Relaxed point defects in ZnSe (F-43m)

Each is one defect in a periodic cell, named by the atoms that it adds and removes. Nearby atoms may have rearranged, and its site needn't be the most stable one. Unless it was free, the lattice is the bulk crystal's, which may come from another functional.

One interstitial O atom (OSe64Zn64, charge -2), relaxed in r2SCAN:
129
Lattice="-11.3321 0 11.3321 0 11.3321 11.3321 -11.3321 11.3321 0" pbc="T T T"
Zn -5.654 5.65 0.052
Zn -8.518 8.512 0.054
Se -4.242 4.239 4.243
Se -7.083 7.078 4.249
Se -9.923 9.919 4.242
Se -12.747 12.746 4.244
Zn -14.111 8.512 5.648
Zn -5.651 0.055 5.652
Zn -0.053 5.649 5.655
Zn -5.661 5.66 5.661
Zn -8.504 8.504 5.66
Zn -11.337 11.336 5.675
Zn -8.515 14.111 5.651
Zn -14.16 14.16 5.676
Se -7.082 4.244 7.084
Se -9.915 7.078 7.082
Se -4.249 7.078 7.084
Se -12.736 9.933 7.091
Se -7.081 9.911 7.083
Se -9.936 12.731 7.091
Se -15.557 12.757 7.094
Se -12.76 15.555 7.094
Zn -8.514 0.056 8.515
Zn -14.113 5.65 8.511
Zn -8.504 5.66 8.505
Zn -11.342 8.501 8.502
Zn -5.66 8.503 8.506
Zn -0.055 8.511 8.517
Zn -14.205 11.289 8.549
Zn -8.503 11.339 8.503
Zn -5.652 14.112 8.513
Zn -16.994 14.154 8.504
Zn -14.155 16.993 8.504
Zn -11.295 14.199 8.55
Se -15.656 9.838 9.84
Se -9.922 4.239 9.922
Se -12.736 7.087 9.936
Se -7.081 7.078 9.918
Se -9.92 9.915 9.921
Se -4.242 9.92 9.924
Se -12.747 12.74 9.914
Se -7.091 12.731 9.936
Se -18.404 12.757 9.941
Se -15.575 15.572 9.922
Se -9.852 15.639 9.852
Se -12.76 18.4 9.941
Zn -11.336 5.677 11.335
Zn -14.207 8.546 11.29
Zn -8.502 8.501 11.343
Zn -16.948 11.289 11.291
Zn -11.345 11.337 11.346
Zn -5.676 11.336 11.337
Zn -14.155 14.148 11.342
Zn -19.821 14.161 11.337
Zn -8.55 14.2 11.295
Zn -11.295 16.942 11.295
Zn -16.993 16.993 11.343
Zn -14.161 19.82 11.337
Se -12.749 4.245 12.748
Se -9.935 7.087 12.738
Se -12.748 9.899 12.749
Se -7.09 9.933 12.737
Se -15.583 12.74 12.75
Se -9.911 12.74 12.748
Se -4.244 12.747 12.748
Se -18.404 15.555 12.737
Se -12.747 15.573 12.749
Se -15.556 18.4 12.738
Se -12.748 21.25 12.749
Se -15.561 7.087 12.76
Se -18.406 9.933 12.76
Se -21.254 12.747 12.75
Se -7.092 15.556 12.761
Se -9.94 18.4 12.76
Zn -8.511 5.648 14.113
Zn -5.647 8.512 14.111
Zn -14.162 5.676 14.162
Zn -16.995 8.501 14.155
Zn -11.289 8.546 14.209
Zn -19.821 11.336 14.16
Zn -14.151 11.337 14.152
Zn -8.548 11.288 14.207
Zn -11.341 14.147 14.155
Zn -22.659 14.174 14.171
Zn -16.946 14.2 14.203
Zn -5.676 14.161 14.161
Zn -14.202 16.941 14.202
Zn -8.503 16.993 14.155
Zn -11.337 19.819 14.16
Zn -14.173 22.658 14.172
Se -18.41 18.41 15.382
Se -12.759 7.086 15.562
Se -15.576 9.915 15.577
Se -18.406 12.731 15.561
Se -12.749 12.74 15.585
Se -7.093 12.757 15.559
Se -21.248 15.577 15.582
Se -15.644 15.639 15.645
Se -9.921 15.573 15.576
Se -12.737 18.4 15.557
Se -15.581 21.246 15.582
Se -9.837 9.835 15.661
Zn -11.291 11.289 16.95
Zn -14.202 14.2 16.947
Zn -14.155 8.501 16.995
Zn -16.994 11.339 16.994
Zn -8.503 14.155 16.994
Zn -11.342 16.994 16.994
Zn -17.26 17.259 17.258
Zn -19.572 19.573 17.257
Se -12.761 9.933 18.407
Se -15.561 12.732 18.406
Se -9.938 12.758 18.405
Se -18.415 15.38 18.414
Se -12.737 15.557 18.405
Se -21.447 18.41 18.42
O -18.416 18.417 18.414
Se -15.383 18.411 18.41
Se -18.414 21.447 18.417
Zn -19.571 17.258 19.57
Zn -17.259 19.572 19.571
Zn -14.161 11.337 19.821
Zn -11.337 14.161 19.82
Se -15.582 15.579 21.247
Se -21.248 21.246 21.248
Se -12.75 12.747 21.254
Se -18.419 18.411 21.447
Zn -14.172 14.174 22.657
Zn -22.658 22.658 22.657

One interstitial O atom (OSe64Zn64, charge -1, atomic moments summing to 0.8 μB), relaxed in r2SCAN:
129
Lattice="-11.3321 0 11.3321 0 11.3321 11.3321 -11.3321 11.3321 0" pbc="T T T"
Zn -5.648 5.648 0.039
Zn -8.531 8.523 0.045
Zn -2.833 0.009 2.832
Se -4.246 4.25 4.244
Se -7.084 7.083 4.249
Se -9.923 9.919 4.243
Se -12.748 12.752 4.249
Zn -5.649 0.067 5.648
Zn -0.039 5.648 5.646
Zn -14.124 8.523 5.635
Zn -8.525 14.084 5.64
Zn -2.83 2.84 5.673
Zn -5.666 5.668 5.663
Zn -8.503 8.506 5.662
Zn -11.346 11.328 5.67
Se -7.083 4.25 7.082
Se -9.915 7.083 7.081
Se -4.251 7.083 7.084
Se -12.749 9.923 7.091
Se -7.083 9.916 7.082
Se -9.942 12.723 7.091
Se -15.561 12.767 7.092
Se -12.753 15.571 7.09
Zn -8.518 0.067 8.517
Zn -5.665 2.835 8.5
Zn -14.13 5.649 8.517
Zn -8.502 5.668 8.5
Zn -2.832 5.667 8.5
Zn -11.339 8.5 8.499
Zn -5.664 8.506 8.502
Zn -0.046 8.526 8.533
Zn -14.204 11.302 8.541
Zn -8.505 11.329 8.503
Zn -5.642 14.085 8.524
Zn -11.298 14.2 8.53
Se -15.656 9.857 9.842
Se -9.84 15.652 9.838
Se -9.922 4.251 9.92
Se -12.748 7.093 9.929
Se -7.082 7.083 9.915
Se -9.925 9.913 9.923
Se -4.243 9.92 9.921
Se -7.094 12.723 9.94
Se -18.406 12.767 9.936
Se -12.746 12.753 9.909
Se -15.576 15.579 9.921
Se -12.758 18.406 9.933
Zn -11.332 0.008 11.332
Zn -14.167 2.839 11.33
Zn -8.493 2.84 11.334
Zn -11.337 5.679 11.333
Zn -5.665 5.667 11.333
Zn -8.5 8.501 11.336
Zn -14.207 8.558 11.29
Zn -16.957 11.303 11.293
Zn -11.342 11.344 11.34
Zn -5.671 11.329 11.343
Zn -14.158 14.157 11.339
Zn -8.532 14.2 11.296
Zn -11.296 16.965 11.295
Zn -14.162 19.83 11.334
Se -12.749 4.25 12.748
Se -9.932 7.093 12.743
Se -18.406 9.925 12.749
Se -12.749 9.912 12.748
Se -7.092 9.925 12.746
Se -21.249 12.752 12.749
Se -9.911 12.753 12.745
Se -4.249 12.752 12.748
Se -18.407 15.57 12.743
Se -12.748 15.584 12.748
Se -15.563 18.406 12.737
Se -12.748 21.252 12.749
Se -15.566 7.093 12.751
Se -15.588 12.752 12.751
Se -7.091 15.57 12.753
Se -9.934 18.406 12.759
Zn -8.518 5.649 14.123
Zn -5.632 8.526 14.116
Zn -11.331 2.84 14.166
Zn -14.164 5.678 14.161
Zn -16.998 8.501 14.158
Zn -11.294 8.554 14.204
Zn -19.828 11.328 14.152
Zn -14.157 11.344 14.155
Zn -8.542 11.303 14.202
Zn -16.966 14.2 14.199
Zn -11.34 14.158 14.158
Zn -5.675 14.171 14.161
Zn -14.202 16.964 14.2
Zn -8.502 16.999 14.163
Zn -11.336 19.828 14.163
Se -18.407 18.421 15.421
Se -12.753 7.093 15.567
Se -15.574 9.913 15.573
Se -18.406 12.723 15.554
Se -12.752 12.752 15.587
Se -7.093 12.766 15.561
Se -21.244 15.573 15.584
Se -9.922 15.579 15.577
Se -12.741 18.406 15.565
Se -15.58 21.261 15.58
Se -9.844 9.854 15.654
Se -15.66 15.653 15.656
Zn -14.162 8.501 16.997
Zn -16.994 11.33 16.992
Zn -11.295 11.303 16.956
Zn -14.202 14.201 16.965
Zn -8.502 14.167 16.996
Zn -11.335 16.999 16.996
Zn -17.236 17.191 17.227
Zn -19.598 19.634 17.228
Se -12.75 9.924 18.405
Se -15.557 12.723 18.405
Se -9.937 12.767 18.406
Se -18.415 15.36 18.415
Se -12.747 15.572 18.407
Se -21.404 18.421 18.422
O -18.426 18.368 18.406
Se -15.434 18.419 18.408
Se -18.415 21.439 18.414
Zn -19.6 17.19 19.598
Zn -17.244 19.625 19.591
Zn -14.154 11.329 19.826
Zn -11.338 14.173 19.823
Se -12.749 12.752 21.248
Se -15.585 15.572 21.245
Se -21.249 21.26 21.25
Se -18.422 18.418 21.403

One interstitial C atom (CSe27Zn27, charge +2), loosely relaxed in r2SCAN:
55
Lattice="-8.4991 0 8.4991 0 8.4991 8.4991 -8.4991 8.4991 0" pbc="T T T"
Zn -2.863 5.657 2.806
Zn -0.389 3.193 3.184
Zn -5.334 8.159 3.161
Se -4.258 4.231 4.235
Se -7.132 7.063 4.244
Se -9.944 9.864 4.25
Zn -2.851 2.81 5.642
Zn -5.689 5.657 5.629
Zn -0.064 5.703 5.705
Zn -2.789 8.43 5.708
Zn -8.492 8.516 5.704
Zn -5.674 11.329 5.726
Se -7.131 4.26 7.044
Se -9.922 7.077 7.072
Se -4.28 7.056 7.064
Se -12.746 9.866 7.05
Se -7.082 9.905 7.09
Se -9.931 12.71 7.067
Zn -5.305 3.203 8.1
Zn -2.799 5.699 8.434
Zn -0.087 8.355 8.42
Zn -8.496 5.715 8.499
Zn -11.291 8.516 8.5
Zn -5.668 8.495 8.494
Zn -8.503 11.33 8.494
Zn -2.873 11.294 8.486
Zn -5.702 14.122 8.488
C -15.943 9.431 9.572
Se -9.948 4.259 9.864
Se -12.75 7.064 9.864
Se -7.087 7.079 9.91
Se -9.908 9.905 9.914
Se -4.266 9.901 9.906
Se -7.089 12.722 9.908
Se -12.691 12.793 9.928
Se -9.95 15.54 9.923
Se -15.031 10.528 10.455
Zn -5.677 5.723 11.324
Zn -8.504 8.494 11.328
Zn -2.882 8.485 11.295
Zn -11.269 11.329 11.323
Zn -5.673 11.325 11.32
Zn -8.51 14.122 11.294
Se -9.931 7.056 12.716
Se -7.091 9.903 12.727
Se -12.683 9.926 12.812
Se -9.911 12.743 12.756
Se -15.571 12.792 12.807
Se -12.748 15.569 12.752
Zn -5.706 8.489 14.116
Zn -8.509 11.292 14.124
Zn -11.335 14.163 14.159
Se -9.916 9.896 15.581
Se -12.741 12.745 15.582
Se -15.572 15.544 15.554

One interstitial C atom (CSe27Zn27, charge +4), relaxed in r2SCAN:
55
Lattice="-8.4991 0 8.4991 0 8.4991 8.4991 -8.4991 8.4991 0" pbc="T T T"
Zn -0.065 0.051 0.066
Zn -5.816 5.837 0.148
Zn -2.552 2.534 0.249
Zn -2.541 0.212 2.547
Zn -0.253 2.537 2.548
Zn -8.412 5.629 2.823
Zn -5.645 8.44 2.835
Zn -5.645 2.847 2.864
Zn -2.873 5.648 2.871
Se -4.237 4.218 4.243
Se -7.037 7.032 4.233
Se -9.892 9.868 4.298
Zn -8.439 2.815 5.646
Zn -2.859 2.847 5.649
Zn -8.412 8.42 5.642
Zn -2.83 8.436 5.642
Zn -5.646 5.629 5.652
Zn -10.888 5.701 5.662
Zn -5.689 10.939 5.673
Zn -5.83 0.151 5.83
Zn -0.143 5.832 5.812
Se -4.222 7.033 7.044
Se -9.877 12.693 7.041
Se -7.05 4.203 7.055
Se -7.127 9.847 7.137
Se -12.705 9.881 7.065
Se -9.841 7.14 7.158
Zn -5.644 2.816 8.439
Zn -8.427 5.617 8.426
Zn -2.814 5.627 8.413
Zn -5.633 8.417 8.416
Zn -11.333 8.531 8.538
Zn -8.512 11.337 8.521
Se -7.154 7.139 9.841
Se -12.688 12.687 9.84
Se -9.904 4.285 9.9
Se -12.706 7.06 9.909
Se -15.522 9.901 9.919
Se -9.921 9.931 9.922
Se -4.291 9.866 9.9
Se -7.034 12.696 9.89
Se -9.905 15.484 9.91
Zn -5.654 5.707 10.883
Zn -8.537 8.533 11.33
Zn -11.325 11.328 11.325
Se -9.902 7.057 12.702
Se -12.7 9.854 12.705
Se -7.064 9.882 12.707
Se -9.84 12.687 12.694
Se -15.223 12.967 12.947
Se -12.934 15.248 12.935
C -13.72 13.751 13.717
Se -12.954 12.972 15.226
Se -9.917 9.898 15.526
Se -15.663 15.657 15.664

One interstitial C atom (CSe27Zn27), relaxed in r2SCAN:
55
Lattice="-8.4991 0 8.4991 0 8.4991 8.4991 -8.4991 8.4991 0" pbc="T T T"
Zn -8.464 8.614 0.154
Zn -0.33 2.59 2.724
Zn -5.418 8.366 2.947
Se -4.27 4.26 4.238
Se -7.082 7.122 4.207
Se -10.067 9.825 4.33
Zn -5.679 5.707 5.635
Zn -5.745 11.341 5.598
Zn -8.482 2.822 5.668
Zn -2.839 2.884 5.656
Zn -8.524 8.498 5.669
Se -12.672 9.835 6.984
Se -7.038 4.24 7.072
Se -9.899 7.023 7.076
Se -4.251 7.087 7.071
Se -7.104 9.894 7.073
Se -9.91 12.754 7.08
Zn -5.309 2.995 8.225
Zn -8.489 5.631 8.513
Zn -2.75 5.755 8.46
Zn -11.29 8.482 8.487
Zn -5.683 8.494 8.492
Zn -8.507 11.33 8.488
Zn -2.89 11.342 8.457
Zn -5.708 14.16 8.454
Se -9.987 4.254 9.881
Se -12.718 7.026 9.865
Se -7.09 7.054 9.91
Se -9.915 9.903 9.911
Se -4.269 9.897 9.91
Se -7.09 12.741 9.907
Se -12.618 12.86 9.9
Se -9.925 15.599 9.948
C -16.351 9.874 10.014
Se -14.644 10.464 10.278
Zn -11.325 5.667 11.339
Zn -8.502 8.487 11.325
Zn -5.673 11.329 11.318
Zn -11.298 11.353 11.335
Zn -14.256 14.062 11.334
Zn -8.507 14.169 11.31
Zn -2.931 8.431 11.35
Se -7.083 9.902 12.738
Se -15.738 12.65 12.685
Se -12.837 15.489 12.745
Se -9.902 7.066 12.751
Se -12.634 9.912 12.85
Se -9.886 12.752 12.767
Zn -5.712 8.455 14.15
Zn -11.243 8.476 14.228
Zn -16.959 14.156 14.164
Zn -11.358 14.151 14.159
Se -12.811 12.728 15.535
Se -9.89 9.939 15.61
Se -15.63 15.629 15.633

One interstitial C atom (CSe27Zn27, charge -2), loosely relaxed in r2SCAN:
55
Lattice="-8.4991 0 8.4991 0 8.4991 8.4991 -8.4991 8.4991 0" pbc="T T T"
Zn -2.807 2.823 0.061
Zn -8.398 8.654 0.429
Zn -8.512 5.652 2.887
Zn -8.574 10.799 3.011
Se -7.122 7.209 4.147
Se -4.244 4.269 4.219
Se -10.107 9.706 4.463
Zn -5.547 5.956 5.424
Zn -8.406 2.846 5.749
Zn -2.859 2.873 5.672
Zn -8.554 8.334 5.784
Se -6.91 4.512 6.717
Se -4.164 7.173 7.035
Se -12.661 9.787 7.005
Se -7.091 9.848 7.087
Se -9.879 12.736 7.062
Se -9.862 6.852 7.236
Zn -5.235 3.136 8.011
Zn -2.713 5.768 8.436
Zn -14.172 5.712 8.508
Zn -11.285 8.387 8.517
Zn -5.676 8.44 8.51
Zn -8.481 11.304 8.497
Zn -8.358 5.195 8.658
Se -7.135 2.852 9.233
Se -12.517 12.802 9.824
Se -7.083 6.959 9.894
Se -9.878 9.861 9.909
Se -7.087 12.732 9.934
Se -12.854 7.19 9.954
Se -4.273 9.841 9.951
Se -9.941 15.556 9.99
Se -10.039 4.152 10.128
C -15.986 9.753 10.266
Zn -14.486 8.868 11.131
Zn -14.257 13.868 11.21
Zn -11.404 5.742 11.285
Zn -8.463 8.426 11.317
Zn -11.287 11.325 11.325
Zn -5.668 11.31 11.343
Zn -11.451 16.857 11.412
Se -12.765 9.937 12.697
Se -9.919 7.092 12.759
Se -7.074 9.863 12.753
Se -15.69 12.622 12.762
Se -9.89 12.696 12.792
Se -12.865 15.375 12.755
Zn -11.245 8.654 14.158
Zn -14.173 11.33 14.152
Zn -11.34 14.119 14.216
Zn -16.942 14.191 14.164
Zn -14.205 16.893 14.163
Se -12.781 12.697 15.642
Se -9.823 9.924 15.67
Se -15.65 15.632 15.675

One interstitial C atom (CSe27Zn27, charge -1, atomic moments summing to 0.7 μB), loosely relaxed in r2SCAN:
55
Lattice="-8.4991 0 8.4991 0 8.4991 8.4991 -8.4991 8.4991 0" pbc="T T T"
Zn -2.826 2.823 0.037
Zn -8.397 8.644 0.358
Zn -8.652 10.862 2.961
Se -4.236 4.259 4.221
Se -7.13 7.135 4.207
Se -10.093 9.725 4.452
Zn -5.569 5.861 5.496
Zn -5.696 11.322 5.629
Zn -8.449 2.824 5.695
Zn -2.83 2.891 5.669
Zn -8.542 8.37 5.78
Se -6.951 4.406 6.823
Se -4.185 7.161 7.036
Se -12.622 9.781 6.984
Se -7.097 9.865 7.092
Se -9.881 12.762 7.075
Se -9.887 6.896 7.201
Zn -5.145 3.104 8.034
Zn -2.704 5.809 8.437
Zn -14.169 5.691 8.497
Zn -11.284 8.407 8.536
Zn -5.675 8.458 8.505
Zn -8.488 11.321 8.498
Zn -8.411 5.384 8.592
Se -6.956 2.734 9.415
Se -12.541 12.864 9.845
Se -7.075 6.986 9.909
Se -12.827 7.143 9.94
Se -9.891 9.879 9.91
Se -4.268 9.857 9.945
Se -7.088 12.74 9.929
Se -9.913 15.592 9.996
Se -9.97 4.151 10.056
C -15.99 9.691 10.32
Zn -14.49 8.668 11.121
Zn -11.362 5.712 11.292
Zn -8.479 8.448 11.317
Zn -11.335 11.312 11.312
Zn -5.669 11.32 11.332
Zn -14.225 13.979 11.293
Zn -8.522 14.134 11.379
Zn -11.443 16.891 11.403
Se -12.819 9.907 12.659
Se -7.072 9.873 12.744
Se -15.698 12.641 12.74
Se -9.92 7.093 12.752
Se -9.921 12.687 12.776
Se -12.84 15.417 12.778
Zn -11.29 8.636 14.125
Zn -11.345 14.101 14.212
Zn -16.948 14.201 14.165
Zn -14.209 16.923 14.166
Se -12.791 12.689 15.615
Se -9.841 9.918 15.655
Se -15.631 15.642 15.678

One interstitial C atom (CSe27Zn27, charge +1, atomic moments summing to 0.7 μB), loosely relaxed in r2SCAN:
55
Lattice="-8.4991 0 8.4991 0 8.4991 8.4991 -8.4991 8.4991 0" pbc="T T T"
Zn -0.113 0.077 0.115
Zn -0.204 2.716 2.75
Zn -2.788 5.624 2.856
Zn -5.326 8.175 3.145
Se -4.254 4.243 4.248
Se -7.116 7.068 4.252
Se -9.982 9.842 4.265
Zn -2.795 2.852 5.628
Zn -5.673 5.674 5.646
Zn -5.738 11.344 5.641
Zn -8.52 8.516 5.693
Zn -2.757 8.451 5.72
Se -12.692 9.888 7.017
Se -7.111 4.269 7.055
Se -9.936 7.063 7.068
Se -4.255 7.072 7.073
Se -7.093 9.901 7.084
Se -9.893 12.742 7.069
Zn -5.288 3.196 8.127
Zn -2.763 5.721 8.449
Zn -8.515 5.701 8.508
Zn -11.302 8.506 8.503
Zn -5.669 8.503 8.495
Zn -8.501 11.331 8.496
Zn -2.913 11.357 8.459
Zn -5.728 14.176 8.482
Se -9.957 4.245 9.857
Se -12.691 7.006 9.895
Se -7.089 7.078 9.906
Se -9.913 9.906 9.918
Se -4.265 9.91 9.91
Se -7.089 12.735 9.915
Se -12.654 12.835 9.922
C -16.363 9.865 9.959
Se -9.954 15.567 9.965
Se -14.628 10.124 10.073
Zn -5.739 5.634 11.334
Zn -8.5 8.494 11.331
Zn -11.286 11.339 11.332
Zn -5.669 11.331 11.325
Zn -8.513 14.137 11.308
Zn -2.928 8.46 11.352
Se -7.089 9.911 12.74
Se -15.672 12.661 12.672
Se -9.891 7.059 12.754
Se -12.659 9.92 12.839
Se -9.923 12.762 12.767
Se -12.832 15.539 12.764
Zn -8.506 11.32 14.13
Zn -5.728 8.491 14.174
Zn -16.952 14.162 14.167
Zn -11.379 14.169 14.163
Se -9.928 9.957 15.587
Se -12.822 12.758 15.552
Se -15.643 15.65 15.655

One interstitial C atom (CSe64Zn64, charge +3, atomic moments summing to 0.6 μB), loosely relaxed in r2SCAN:
129
Lattice="-11.3321 0 11.3321 0 11.3321 11.3321 -11.3321 11.3321 0" pbc="T T T"
Zn -0.075 0.064 0.072
Zn -8.602 8.605 0.069
Zn -5.318 5.322 0.297
Zn -5.66 2.826 2.831
Zn -11.325 8.501 2.835
Zn -8.501 11.324 2.834
Zn -8.505 5.696 2.866
Zn -5.686 8.504 2.86
Se -4.246 4.249 4.245
Se -9.908 9.904 4.238
Se -12.75 12.748 4.243
Se -7.076 7.081 4.258
Zn -5.32 0.305 5.317
Zn -0.303 5.32 5.317
Zn -14.079 8.486 5.644
Zn -11.324 11.321 5.631
Zn -8.491 14.078 5.642
Zn -2.836 2.825 5.657
Zn -8.503 2.873 5.684
Zn -11.313 5.663 5.663
Zn -5.666 5.671 5.666
Zn -8.498 8.503 5.669
Zn -2.863 8.503 5.68
Zn -5.66 11.311 5.657
Se -7.078 4.258 7.074
Se -9.904 7.075 7.071
Se -4.256 7.083 7.077
Se -12.719 9.905 7.067
Se -7.074 9.905 7.072
Se -15.574 12.744 7.115
Se -9.909 12.714 7.067
Se -12.748 15.566 7.108
Zn -11.322 2.834 8.498
Zn -5.689 2.874 8.501
Zn -14.08 5.648 8.482
Zn -8.497 5.678 8.495
Zn -2.867 5.692 8.499
Zn -16.609 8.53 8.498
Zn -11.293 8.497 8.482
Zn -5.671 8.504 8.497
Zn -14.089 11.323 8.479
Zn -8.491 11.302 8.487
Zn -2.837 11.323 8.499
Zn -11.323 14.095 8.478
Zn -5.648 14.078 8.485
Zn -8.518 16.627 8.506
Zn -8.601 0.086 8.594
Zn -0.076 8.606 8.602
Se -9.901 4.24 9.897
Se -12.714 7.073 9.894
Se -7.074 7.076 9.903
Se -9.911 9.913 9.908
Se -4.239 9.904 9.906
Se -18.4 12.749 9.905
Se -12.744 12.743 9.917
Se -7.071 12.714 9.905
Se -15.574 15.574 9.905
Se -12.749 18.403 9.908
Se -15.506 9.984 9.975
Se -9.978 15.51 9.974
Zn -14.133 2.81 11.33
Zn -8.501 2.835 11.317
Zn -11.315 5.642 11.309
Zn -5.666 5.663 11.31
Zn -14.083 8.489 11.307
Zn -8.487 8.497 11.29
Zn -2.837 8.501 11.324
Zn -11.32 11.327 11.317
Zn -5.635 11.321 11.32
Zn -8.483 14.095 11.317
Zn -14.168 14.164 11.327
Zn -17.016 11.369 11.363
Zn -11.372 17.011 11.368
Se -12.745 4.253 12.743
Se -15.562 7.122 12.737
Se -9.899 7.07 12.71
Se -18.403 9.91 12.743
Se -12.741 9.921 12.74
Se -7.07 9.906 12.717
Se -15.571 12.749 12.748
Se -9.919 12.745 12.742
Se -4.245 12.747 12.747
Se -21.232 12.751 12.75
Se -18.394 15.555 12.721
Se -7.122 15.566 12.75
Se -15.562 18.389 12.722
Se -9.91 18.403 12.744
Se -12.756 15.565 12.754
Se -12.759 21.232 12.758
Zn -11.332 2.809 14.13
Zn -8.486 5.648 14.077
Zn -11.31 8.488 14.081
Zn -5.647 8.487 14.074
Zn -8.484 11.325 14.084
Zn -2.815 11.331 14.144
Zn -14.159 5.67 14.155
Zn -14.165 11.333 14.16
Zn -16.99 14.161 14.159
Zn -11.331 14.164 14.165
Zn -14.165 16.99 14.163
Se -9.979 9.985 15.502
Se -21.195 15.546 15.543
Se -18.365 18.366 15.505
Se -15.552 21.189 15.55
Se -12.738 7.119 15.561
Se -15.57 9.903 15.565
Se -18.391 12.722 15.558
Se -7.116 12.745 15.568
Se -12.752 12.75 15.568
Se -15.579 15.575 15.576
Se -9.908 15.573 15.571
Se -12.723 18.389 15.56
Zn -8.5 8.53 16.604
Zn -11.369 11.369 17.011
Zn -14.163 14.161 16.987
Zn -16.984 16.979 16.979
Se -12.747 9.91 18.399
Se -15.559 12.721 18.389
Se -9.91 12.75 18.395
Se -18.369 15.506 18.366
Se -12.723 15.555 18.39
Se -15.509 18.365 18.363
Se -20.952 18.634 18.62
Se -18.618 20.963 18.614
C -19.368 19.381 19.365
Se -18.622 18.632 20.947
Se -12.753 12.75 21.231
Se -15.544 15.545 21.188
Se -21.321 21.331 21.319

One interstitial S atom (SSe27Zn27, charge -2), loosely relaxed in r2SCAN:
55
Lattice="-8.4991 0 8.4991 0 8.4991 8.4991 -8.4991 8.4991 0" pbc="T T T"
Zn -2.815 2.834 0.024
Zn -5.637 5.636 0.082
Zn -8.504 8.501 0.096
Zn -5.628 2.876 2.843
Zn -11.239 8.503 2.83
Zn -8.497 11.245 2.842
Zn -8.483 5.644 2.856
Zn -2.863 5.633 2.857
Zn -5.637 8.486 2.854
Se -4.222 4.216 4.292
Se -7.062 7.059 4.278
Se -9.904 9.898 4.291
Zn -8.493 2.875 5.713
Zn -11.254 5.636 5.703
Zn -5.642 5.645 5.698
Zn -8.487 8.49 5.702
Zn -2.872 8.495 5.717
Zn -11.324 11.303 5.734
Zn -5.625 11.25 5.707
Se -7.045 4.216 7.12
Se -4.216 7.04 7.117
Se -9.897 7.066 7.122
Se -12.762 9.838 7.074
Se -7.07 9.897 7.119
Se -9.874 12.726 7.095
Zn -8.486 5.632 8.478
Zn -11.305 8.522 8.534
Zn -5.616 8.501 8.456
Zn -14.101 11.301 8.516
Zn -8.521 11.297 8.541
Zn -11.31 14.103 8.523
Se -7.03 7.055 9.671
Se -9.89 4.225 9.95
Se -12.717 7.064 9.94
Se -15.544 9.895 9.934
Se -4.219 9.899 9.936
Se -7.075 12.715 9.937
Se -9.901 15.538 9.931
Se -9.844 9.833 9.994
Se -12.738 12.725 9.963
Zn -11.293 11.297 11.321
Zn -5.711 5.729 11.436
Zn -8.354 8.366 11.472
S -7.044 7.015 12.783
Se -10.154 7.053 12.802
Se -12.713 9.89 12.765
Se -7.057 10.152 12.781
Se -15.559 12.433 12.77
Se -9.897 12.714 12.766
Se -12.441 15.566 12.754
Zn -8.391 5.721 14.113
Zn -5.752 8.381 14.092
Se -9.901 9.898 15.618
Se -12.733 12.73 15.603
Se -15.587 15.56 15.885

One interstitial S atom (SSe27Zn27), loosely relaxed in r2SCAN:
55
Lattice="-8.4991 0 8.4991 0 8.4991 8.4991 -8.4991 8.4991 0" pbc="T T T"
Zn -5.615 2.849 2.833
Zn -8.461 5.66 2.836
Zn -11.294 8.493 2.805
Zn -8.562 11.257 2.846
Se -4.197 4.236 4.268
Se -7.043 7.052 4.264
Se -9.935 9.807 4.275
Se -7.685 12.447 4.865
Zn -5.624 0.07 5.684
Zn -8.463 2.863 5.691
Zn -11.296 5.655 5.667
Zn -5.616 5.665 5.682
Zn -8.462 8.462 5.696
Zn -11.302 11.295 5.671
Zn -5.595 11.283 5.689
Se -7.025 4.244 7.113
Se -9.883 7.043 7.111
Se -4.186 7.071 7.088
Se -7.022 9.828 7.122
Se -12.712 9.916 7.125
Se -9.876 12.715 7.095
Zn -11.215 14.193 8.448
Zn -11.292 2.851 8.498
Zn -14.129 5.662 8.51
Zn -8.448 5.65 8.521
Zn -16.956 8.53 8.528
Zn -11.291 8.486 8.509
Zn -5.59 8.497 8.502
Zn -8.428 11.296 8.495
Zn -14.126 11.343 8.554
Se -12.563 12.746 9.799
Se -9.876 4.245 9.942
Se -12.715 7.071 9.927
Se -7.08 7.158 9.885
Se -15.563 9.887 9.94
Se -9.879 9.912 9.909
Se -4.201 9.92 9.917
Se -7.044 12.735 9.912
Se -9.858 15.578 9.915
Zn -5.458 6.021 11.18
Zn -11.303 5.665 11.343
Zn -8.456 8.571 11.338
Zn -11.304 11.327 11.335
Zn -14.134 8.49 11.352
S -14.515 12.496 11.8
Se -9.902 7.141 12.716
Se -12.676 9.856 12.767
Se -7.04 9.948 12.763
Se -9.884 12.74 12.752
Se -12.665 15.663 12.805
Zn -11.289 8.51 14.185
Zn -8.593 5.938 14.304
Se -9.872 9.923 15.595
Se -12.728 12.744 15.577
Se -15.51 15.642 15.626
